Relaxed surfaces of AgTe5Ta35Se5 (P4)

Miller indices refer to the conventional cell with roughly a = 7.5 Å, c = 16.1 Å. A slab's termination, or an adsorbate's site, needn't be the most stable one. Unless it was free, the lattice is the bulk crystal's, which may come from another functional.

A (100) slab (3 Ag, 15 Se, 105 Ta and 15 Te atoms), relaxed in r2SCAN+rVV10 with the first 37 atoms held:
138
Lattice="7.5414 0 0 0 16.1654 0 0 0 36.7704" pbc="T T F"
Ta 6.032 6.495 15.745
Ta 6.032 9.717 15.745
Ta 6.034 3.36 15.762
Ta 6.028 12.894 15.764
Te 0.753 1.774 16.495
Ta 0.753 4.917 16.497
Ta 0.753 8.103 16.504
Ta 0.755 11.287 16.497
Se 0.753 14.144 16.484
Ta 2.999 12.894 17.249
Ta 3.001 3.36 17.255
Ta 3.017 6.495 17.253
Ta 3.017 9.717 17.253
Te 5.275 1.774 18.009
Ta 5.276 4.917 18.009
Ta 5.283 8.103 18.009
Ta 5.276 11.287 18.007
Se 5.263 14.144 18.009
Ta 0 3.357 18.762
Ta 0 6.494 18.762
Ta 0 9.726 18.762
Ta 0 12.945 18.762
Ag 0 16.001 18.762
Te 2.267 1.774 19.515
Ta 2.265 4.917 19.516
Ta 2.259 8.103 19.515
Ta 2.266 11.287 19.517
Se 2.278 14.144 19.516
Ta 4.541 3.36 20.269
Ta 4.525 6.495 20.271
Ta 4.524 9.717 20.271
Ta 4.543 12.894 20.275
Te 6.789 1.774 21.029
Ta 6.788 4.917 21.027
Ta 6.789 8.103 21.021
Ta 6.787 11.287 21.028
Se 6.788 14.144 21.04
Te 3.936 2.99 6.442
Se 3.941 13.526 7.168
Ta 3.522 5.403 7.672
Ta 3.496 11.1 7.814
Ta 3.528 8.243 7.913
Ta 5.926 3.804 8.148
Te 0.73 2.293 8.255
Ta 5.913 6.704 8.385
Ta 5.911 9.757 8.445
Ta 5.996 12.703 8.441
Se 0.714 13.944 8.744
Ta 0.717 5.165 8.983
Ta 0.731 8.191 9.076
Ta 0.786 11.206 9.075
Ta 2.975 3.487 9.413
Ta 2.989 12.967 9.682
Ta 2.972 6.606 10.016
Te 5.247 1.883 10.122
Ta 2.975 9.752 10.075
Ta 5.239 4.977 10.481
Se 5.278 14.251 10.501
Ag 0.067 0.04 10.551
Ta 5.254 11.367 10.607
Ta 5.298 8.172 10.655
Ta 7.539 3.291 10.991
Ta 0.005 13.105 11.243
Ta 7.531 6.52 11.316
Ta 7.539 9.795 11.363
Te 2.263 1.804 11.707
Se 2.267 14.27 11.948
Ta 2.238 4.854 11.98
Ta 2.248 11.424 12.077
Ta 2.229 8.142 12.177
Ta 4.534 3.287 12.605
Ta 4.534 6.465 12.811
Ta 4.54 13.042 12.762
Ta 4.534 9.799 12.859
Te 6.788 1.777 13.334
Ta 6.781 4.849 13.461
Ta 6.805 8.118 13.545
Ta 6.788 11.385 13.531
Se 6.79 14.253 13.515
Ta 1.508 3.294 14.137
Ta 1.517 12.998 14.215
Ta 1.511 6.447 14.273
Ta 1.518 9.774 14.303
Te 3.773 1.788 14.923
Ta 3.768 4.866 14.982
Ta 3.773 8.1 15.039
Ta 3.765 11.343 15.029
Se 3.768 14.206 15.022
Ta 1.506 9.757 21.745
Ta 1.496 3.319 21.824
Ta 1.506 6.456 21.77
Ta 1.512 12.959 21.772
Ta 3.767 8.106 22.455
Ta 3.776 11.371 22.49
Se 3.788 14.238 22.494
Te 3.778 1.763 22.623
Ta 3.773 4.848 22.55
Ta 6.011 9.784 23.22
Ta 6.012 6.452 23.254
Ta 6.03 13.024 23.31
Ta 6.023 3.284 23.402
Ta 0.733 8.134 23.928
Ta 0.738 11.408 23.965
Se 0.752 14.277 24.017
Ta 0.731 4.852 24.058
Te 0.73 1.769 24.237
Ta 3.031 9.805 24.614
Ta 3.032 6.485 24.662
Ta 3.011 13.073 24.738
Ta 3.002 3.28 24.904
Ta 5.272 8.161 25.433
Ta 5.285 11.39 25.47
Ta 5.279 4.927 25.591
Se 5.291 14.274 25.591
Te 5.27 1.843 25.907
Ta 7.534 9.79 26.105
Ta 7.525 6.577 26.158
Ta 0.014 13.112 26.294
Ta 7.523 3.359 26.537
Ta 2.276 8.192 26.739
Ta 2.277 11.31 26.795
Ta 2.256 5.082 26.916
Ag 7.491 0.016 27.003
Se 2.3 14.192 27.06
Te 2.253 1.987 27.468
Ta 4.545 6.659 27.746
Ta 4.552 9.783 27.679
Ta 4.52 12.763 27.694
Ta 4.5 3.753 27.962
Ta 6.892 8.236 28.356
Ta 6.89 11.194 28.386
Ta 6.905 5.3 28.527
Se 6.72 13.841 28.843
Ta 1.678 9.746 28.904
Ta 1.693 6.792 28.961
Ta 1.618 12.514 28.977
Ta 1.701 4.086 29.249
Te 6.689 2.617 29.417

A (120) slab (4 Ag, 20 Se, 140 Ta and 20 Te atoms), relaxed in r2SCAN+rVV10 with the first 64 atoms held:
184
Lattice="16.1654 0 0 0 16.8631 0 0 0 28.0751" pbc="T T F"
Ta 3.36 10.801 11.834
Ta 6.495 10.792 11.848
Ta 9.717 10.792 11.848
Ta 12.894 10.796 11.83
Se 14.144 13.146 12.199
Te 1.774 13.15 12.189
Ta 4.917 13.151 12.187
Ta 8.103 13.154 12.181
Ta 11.287 13.152 12.188
Ta 3.36 15.5 12.514
Ta 6.495 15.514 12.523
Ta 9.717 15.514 12.523
Ta 12.894 15.496 12.519
Te 1.774 1.008 12.857
Ta 4.917 1.01 12.858
Ta 8.103 1.016 12.86
Ta 11.287 1.009 12.859
Se 14.144 0.998 12.852
Ta 3.357 3.373 13.197
Ta 6.494 3.373 13.197
Ta 9.726 3.373 13.197
Ta 12.945 3.373 13.197
Ag 16.001 3.373 13.197
Te 1.774 5.737 13.537
Ta 4.917 5.735 13.536
Ta 8.103 5.729 13.534
Ta 11.287 5.737 13.535
Se 14.144 5.747 13.542
Ta 3.36 8.108 13.88
Ta 6.495 8.095 13.871
Ta 9.717 8.094 13.871
Ta 12.894 8.113 13.875
Te 1.774 10.458 14.206
Ta 4.917 10.457 14.207
Ta 8.103 10.455 14.213
Ta 11.287 10.456 14.206
Se 14.144 10.463 14.195
Ta 6.495 12.817 14.546
Ta 9.717 12.817 14.546
Ta 3.36 12.808 14.56
Ta 12.894 12.812 14.564
Te 1.781 15.177 14.883
Ta 4.911 15.177 14.883
Ta 8.097 15.177 14.883
Ta 11.286 15.177 14.883
Se 14.14 15.177 14.883
Ta 3.36 0.683 15.207
Ta 6.495 0.674 15.22
Ta 9.717 0.674 15.221
Ta 12.894 0.678 15.202
Te 1.774 3.032 15.561
Ta 4.917 3.034 15.56
Ta 8.103 3.036 15.554
Ta 11.287 3.034 15.561
Se 14.144 3.028 15.571
Ta 3.36 5.382 15.887
Ta 6.495 5.396 15.896
Ta 9.717 5.396 15.896
Ta 12.894 5.378 15.891
Se 14.144 7.743 16.225
Te 1.774 7.754 16.229
Ta 4.917 7.755 16.231
Ta 8.103 7.761 16.233
Ta 11.287 7.754 16.232
Te 3.064 1.969 6.402
Te 2.377 14.055 6.789
Se 13.797 14.029 7.214
Se 13.692 1.82 7.708
Ta 5.002 13.953 7.732
Te 2.52 6.476 7.805
Ta 11.249 13.857 7.79
Ta 3.527 16.409 7.792
Ta 8.134 13.812 7.852
Ta 6.546 16.128 7.969
Ta 9.733 16.116 7.997
Ta 12.799 16.28 8.013
Ta 5.167 1.668 8.226
Ta 11.109 1.664 8.247
Ta 8.146 1.608 8.341
Ta 3.68 3.966 8.385
Se 13.701 6.441 8.428
Ta 6.606 4.035 8.644
Ta 9.666 4.022 8.663
Ta 12.667 4.04 8.652
Ag 0.096 13.539 8.674
Ta 5.113 6.364 8.895
Ta 11.092 6.39 8.911
Ta 8.113 6.413 9.004
Te 2.109 11.017 9.058
Ta 3.579 8.666 9.181
Ta 12.688 8.686 9.324
Ta 6.527 8.754 9.281
Ta 9.681 8.753 9.287
Se 13.892 11.013 9.323
Ta 4.979 11.146 9.529
Ta 8.096 11.155 9.527
Ta 11.183 11.159 9.496
Ta 3.224 13.502 9.672
Ta 13.008 13.444 9.775
Ta 6.487 13.518 9.943
Te 1.784 15.984 9.926
Ta 9.72 13.506 9.967
Ta 8.116 15.844 10.234
Ta 11.32 15.848 10.234
Ta 4.896 15.852 10.182
Se 14.208 15.869 10.179
Ta 3.465 1.37 10.462
Ta 12.934 1.386 10.46
Te 1.837 3.705 10.503
Ta 6.517 1.34 10.612
Ta 9.706 1.34 10.612
Ta 4.941 3.716 10.842
Se 14.188 3.723 10.815
Ta 8.117 3.706 10.949
Ta 11.278 3.711 10.897
Ta 3.358 6.059 11.042
Ta 12.928 6.069 11.138
Ta 6.516 6.06 11.269
Ta 9.688 6.07 11.277
Te 1.803 8.398 11.375
Ta 4.915 8.423 11.526
Se 14.153 8.412 11.526
Ta 11.276 8.43 11.551
Ta 8.1 8.451 11.559
Ta 6.508 10.117 16.515
Ta 9.705 10.11 16.504
Ta 12.99 10.103 16.592
Ta 3.301 10.098 16.685
Ta 8.108 12.472 16.83
Ta 11.303 12.476 16.843
Ta 4.899 12.483 16.877
Se 14.204 12.464 16.903
Te 1.716 12.454 17.072
Ta 9.72 14.846 17.137
Ta 6.496 14.851 17.15
Ag 16.102 9.955 17.303
Ta 13.024 14.833 17.285
Ta 3.289 14.831 17.397
Ta 8.11 0.313 17.497
Ta 11.298 0.34 17.522
Ta 4.907 0.344 17.567
Se 14.186 0.343 17.586
Te 1.774 0.347 17.8
Ta 6.536 2.675 17.817
Ta 9.682 2.678 17.807
Ag 16.087 14.805 17.801
Ta 12.917 2.701 17.957
Ta 3.386 2.698 18.065
Ta 11.21 5.032 18.136
Ta 8.119 5.053 18.119
Ta 5.008 5.022 18.158
Se 14.053 5.094 18.312
Te 1.922 5.076 18.541
Ta 12.707 7.401 18.511
Ta 3.561 7.397 18.591
Ta 6.504 7.438 18.567
Ta 9.72 7.451 18.564
Ta 5.055 9.812 18.849
Ta 8.11 9.839 18.801
Ta 11.163 9.813 18.818
Ta 6.504 12.17 19.082
Ta 9.741 12.17 19.066
Ta 12.752 12.187 19.07
Ta 3.536 12.188 19.206
Se 13.8 9.726 19.279
Ta 8.125 14.503 19.362
Ta 5.07 14.541 19.506
Ta 11.167 14.517 19.475
Te 2.307 9.676 19.665
Ta 9.711 16.858 19.746
Ta 6.559 0.011 19.766
Ta 12.728 0.027 19.758
Ta 3.594 0.076 19.938
Se 13.783 14.47 19.979
Ta 8.136 2.357 20.109
Ta 5.172 2.444 20.205
Ta 11.09 2.399 20.162
Ta 6.666 4.781 20.326
Ta 9.647 4.759 20.333
Ta 12.416 4.725 20.367
Te 2.391 14.445 20.436
Ta 3.938 4.856 20.493
Se 13.692 2.315 20.633
Te 2.555 2.387 21.183

A (301) slab (5 Ag, 25 Se, 175 Ta and 25 Te atoms), relaxed in r2SCAN+rVV10 with the first 92 atoms held:
230
Lattice="7.5414 0 0 0 49.0791 0 0 0 27.3271" pbc="T T F"
Ta 0 2.159 11.439
Ta 5.283 6.964 11.424
Ta 2.999 11.814 11.409
Te 0.753 16.916 11.44
Ta 6.032 21.696 11.424
Ta 3.771 26.546 11.415
Ta 6.788 36.457 11.433
Ta 4.524 41.317 11.423
Se 2.278 45.808 11.357
Te 2.267 0.479 11.94
Ta 0 5.258 11.921
Ta 5.276 10.11 11.911
Ta 0.753 20.021 11.924
Ta 6.032 24.88 11.919
Se 3.771 29.367 11.854
Ta 1.507 34.805 11.92
Ta 6.789 39.607 11.916
Ta 4.543 44.455 11.915
Ta 2.265 3.584 12.423
Ta 0 8.452 12.418
Se 5.263 12.933 12.352
Ta 3.001 18.366 12.434
Ta 0.753 23.168 12.42
Ta 6.028 28.016 12.425
Te 3.771 33.127 12.439
Ta 1.509 37.902 12.418
Ta 6.787 42.751 12.412
Ta 4.541 1.929 12.928
Ta 2.259 6.732 12.912
Ta 0 11.632 12.912
Te 5.275 16.683 12.936
Ta 3.017 21.465 12.914
Ta 0.755 26.315 12.903
Ta 3.771 36.22 12.92
Ta 1.509 41.085 12.913
Se 6.788 45.573 12.863
Se 0.753 29.141 13.329
Te 6.789 0.246 13.435
Ta 4.525 5.027 13.412
Ta 2.266 9.878 13.403
Ag 0 14.652 13.382
Ta 5.276 19.789 13.418
Ta 3.017 24.649 13.409
Ta 6.034 34.569 13.442
Ta 3.771 39.368 13.409
Ta 1.513 44.227 13.383
Se 2.278 12.702 13.841
Ta 6.788 3.352 13.917
Ta 4.524 8.211 13.907
Ta 0 18.132 13.923
Ta 5.283 22.937 13.908
Ta 2.999 27.788 13.893
Te 0.753 32.889 13.924
Ta 6.032 37.67 13.908
Ta 3.771 42.52 13.899
Se 3.771 45.34 14.338
Ta 1.507 1.7 14.404
Ta 6.789 6.501 14.4
Ta 4.543 11.35 14.399
Te 2.267 16.452 14.424
Ta 0 21.232 14.405
Ta 5.276 26.083 14.395
Ta 0.753 35.994 14.408
Ta 6.032 40.854 14.403
Se 5.263 28.907 14.836
Te 3.771 0.021 14.923
Ta 1.509 4.796 14.902
Ta 6.787 9.646 14.896
Ta 2.265 19.557 14.907
Ta 0 24.425 14.901
Ta 3.001 34.339 14.918
Ta 0.753 39.142 14.904
Ta 6.028 43.99 14.909
Se 6.788 12.468 15.347
Ta 3.771 3.114 15.404
Ta 1.509 7.98 15.397
Ta 4.541 17.903 15.412
Ta 2.259 22.706 15.396
Ta 0 27.606 15.396
Te 5.275 32.657 15.42
Ta 3.017 37.438 15.398
Ta 0.755 42.289 15.386
Se 0.753 45.115 15.813
Ta 6.034 1.463 15.926
Ta 3.771 6.263 15.893
Ta 1.513 11.121 15.867
Te 6.789 16.219 15.919
Ta 4.525 21.001 15.896
Ta 2.266 25.851 15.887
Ag 0 30.625 15.866
Ta 5.276 35.762 15.902
Ta 3.017 40.622 15.893
Te 6.957 4.456 6.67
Te 0.037 19.124 6.795
Se 3.072 28.699 7.04
Te 5.459 34.677 7.242
Ta 2.898 36.034 7.629
Ta 1.561 6.04 7.731
Ta 2.214 20.792 7.67
Se 6.999 10.675 7.828
Ta 0.636 40.356 7.789
Ta 4.663 19.476 7.941
Se 0.947 45.761 7.956
Ta 3.799 4.414 8.055
Ta 2.967 38.781 8.106
Ta 0.492 43.244 8.145
Ta 1.527 8.981 8.169
Ta 2.183 23.775 8.284
Ta 0.961 28.964 8.45
Ta 3.767 7.388 8.52
Ta 2.147 26.672 8.489
Ta 5.199 37.169 8.479
Ta 2.927 41.731 8.517
Te 0.877 1.219 8.594
Ta 5.913 2.732 8.597
Ta 4.488 22.242 8.565
Ta 1.634 11.922 8.654
Ta 0.042 35.475 8.935
Ta 6.051 5.812 9.021
Ta 3.771 10.385 8.955
Se 3.954 13.082 9.011
Ta 6.795 20.628 9.021
Ta 4.489 25.263 9.03
Ta 5.319 40.107 8.971
Ta 2.967 44.635 9.046
Te 2.31 33.73 9.183
Ta 0.789 4.038 9.42
Ta 1.547 18.909 9.411
Ta 4.229 28.261 9.395
Ta 5.315 43.044 9.364
Ta 6.025 8.798 9.491
Ta 6.838 23.684 9.464
Ta 0.057 38.307 9.457
Te 3.92 17.315 9.566
Se 5.228 45.733 9.649
Ta 3.076 2.453 9.892
Ta 6.794 26.71 9.851
Ag 2.199 30.976 9.935
Ag 0.143 47.752 9.947
Ta 0.786 7.16 10.041
Ta 6.036 11.917 10.019
Ta 2.311 36.751 10.035
Ta 1.551 21.916 10.064
Se 6.579 29.454 10.118
Ta 7.537 41.482 10.092
Te 5.29 0.659 10.319
Ta 4.535 35.092 10.334
Ta 3.797 20.245 10.419
Ta 7.538 44.749 10.407
Ta 3.028 5.462 10.474
Ta 0.767 10.276 10.492
Ta 2.279 39.842 10.489
Ta 1.503 25.059 10.591
Se 0.717 13.127 10.791
Te 6.77 33.429 10.77
Ta 6.062 18.673 10.91
Ta 1.46 28.273 10.922
Ta 2.254 42.965 10.947
Ta 5.293 3.826 10.96
Ta 3.03 8.634 10.989
Ta 3.804 23.394 11.003
Ta 4.55 38.187 10.989
Ta 6.023 4.565 16.326
Ta 4.504 24.153 16.314
Ta 3.782 9.396 16.367
Ta 6.817 19.359 16.362
Se 2.287 28.661 16.373
Ta 5.256 38.919 16.352
Ta 3.006 43.833 16.424
Ta 7.535 34.025 16.518
Te 0.773 48.907 16.515
Ta 7.529 37.296 16.745
Ta 0.775 2.905 16.831
Ta 6.042 7.709 16.806
Se 3.775 12.229 16.809
Ta 6.758 22.506 16.75
Ta 5.262 42.069 16.803
Ta 4.536 27.336 16.915
Ta 1.491 17.668 17.057
Ta 0.745 6.017 17.238
Ta 6.771 25.554 17.239
Te 2.251 32.465 17.198
Ta 7.526 40.43 17.247
Ta 1.533 20.938 17.255
Ta 2.27 35.75 17.345
Ta 6.032 10.876 17.423
Se 5.302 44.895 17.362
Ta 3.062 1.317 17.533
Ta 3.063 4.317 17.806
Ta 0.666 9.084 17.862
Te 3.795 16.332 17.911
Ta 3.701 19.236 17.867
Ta 1.501 23.959 17.887
Se 6.815 28.342 17.876
Ta 2.245 38.695 17.891
Ta 7.513 43.494 17.869
Ta 4.466 34.149 17.976
Ta 5.35 2.779 18.349
Ta 3.021 7.53 18.287
Ta 3.835 22.237 18.337
Ta 1.491 26.884 18.272
Ta 4.626 37.023 18.317
Ta 2.272 41.764 18.271
Se 0.779 11.721 18.409
Ta 6.13 17.753 18.351
Te 5.319 48.946 18.428
Ta 3.044 10.484 18.672
Ta 6.133 20.601 18.679
Ta 7.028 35.592 18.726
Ta 0.134 1.299 18.847
Ta 5.312 5.83 18.781
Ta 3.848 25.165 18.76
Ta 4.56 40.182 18.756
Ag 2.113 47.367 18.812
Se 2.188 44.569 18.945
Ta 6.862 38.551 19.037
Ta 0.041 4.155 19.077
Ta 6.154 23.62 19.097
Ta 4.546 43.074 19.146
Ta 5.414 8.776 19.235
Ta 0.966 19.235 19.189
Te 6.694 32.829 19.164
Ta 1.807 34.212 19.29
Ta 0.034 7.103 19.532
Se 3.687 27.704 19.538
Ta 6.783 41.54 19.527
Ta 6.09 26.377 19.553
Te 0.603 16.581 19.785
Se 5.075 11.18 20.039
Te 2.298 0.632 20.311
